Relaxed structures: Sr2SbBr

In Sr2SbBr, every Sr atom was replaced by Ca, Ba or Pb. Each began in the structure of Sr2SbBr, and the atoms and the lattice relaxed within its symmetry.

Sr2SbBr (R-3m), relaxed in r2SCAN (VASP):
{"group": "R-3m", "cell": {"a": 4.806, "c": 22.272}, "sites": [["Br", "3b", 0, 0, 0.5], ["Sb", "3a", 0, 0, 0], ["Sr", "6c", 0, 0, 0.2578]]}

Sr2SbBr (R-3m), relaxed in mBEEF (VASP):
{"group": "R-3m", "cell": {"a": 4.815, "c": 22.755}, "sites": [["Br", "3b", 0, 0, 0.5], ["Sb", "3a", 0, 0, 0], ["Sr", "6c", 0, 0, 0.2595]]}

Ca2SbBr (R-3m), relaxed in PBEsol (VASP):
{"group": "R-3m", "cell": {"a": 4.51, "c": 20.967}, "sites": [["Br", "3b", 0, 0, 0.5], ["Ca", "6c", 0, 0, 0.2582], ["Sb", "3a", 0, 0, 0]]}

Ca2SbBr (R-3m), relaxed in mBEEF (VASP):
{"group": "R-3m", "cell": {"a": 4.602, "c": 21.711}, "sites": [["Br", "3b", 0, 0, 0.5], ["Ca", "6c", 0, 0, 0.2606], ["Sb", "3a", 0, 0, 0]]}

Ba2SbBr (R-3m), relaxed in PBEsol (VASP):
{"group": "R-3m", "cell": {"a": 4.941, "c": 22.964}, "sites": [["Ba", "6c", 0, 0, 0.2546], ["Br", "3b", 0, 0, 0.5], ["Sb", "3a", 0, 0, 0]]}

Ba2SbBr (R-3m), relaxed in mBEEF (VASP):
{"group": "R-3m", "cell": {"a": 5.019, "c": 24.073}, "sites": [["Ba", "6c", 0, 0, 0.2581], ["Br", "3b", 0, 0, 0.5], ["Sb", "3a", 0, 0, 0]]}

Pb2SbBr (R-3m), relaxed in PBEsol (VASP):
{"group": "R-3m", "cell": {"a": 4.536, "c": 21.766}, "sites": [["Br", "3b", 0, 0, 0.5], ["Pb", "6c", 0, 0, 0.2572], ["Sb", "3a", 0, 0, 0]]}

Pb2SbBr (R-3m), relaxed in mBEEF (VASP):
{"group": "R-3m", "cell": {"a": 4.563, "c": 22.645}, "sites": [["Br", "3b", 0, 0, 0.5], ["Pb", "6c", 0, 0, 0.261], ["Sb", "3a", 0, 0, 0]]}

Ca2SbBr (R-3m), held on the lattice of Sr2SbBr, relaxed in r2SCAN (VASP):
{"group": "R-3m", "cell": {"a": 4.806, "c": 22.269}, "sites": [["Br", "3b", 0, 0, 0.5], ["Ca", "6c", 0, 0, 0.2637], ["Sb", "3a", 0, 0, 0]]}

Ca2SbBr (R-3m), held on the lattice of Sr2SbBr, relaxed in PBEsol (VASP):
{"group": "R-3m", "cell": {"a": 4.744, "c": 21.839}, "sites": [["Br", "3b", 0, 0, 0.5], ["Ca", "6c", 0, 0, 0.2626], ["Sb", "3a", 0, 0, 0]]}

Ca2SbBr (R-3m), held on the lattice of Sr2SbBr, relaxed in mBEEF (VASP):
{"group": "R-3m", "cell": {"a": 4.815, "c": 22.757}, "sites": [["Br", "3b", 0, 0, 0.5], ["Ca", "6c", 0, 0, 0.265], ["Sb", "3a", 0, 0, 0]]}
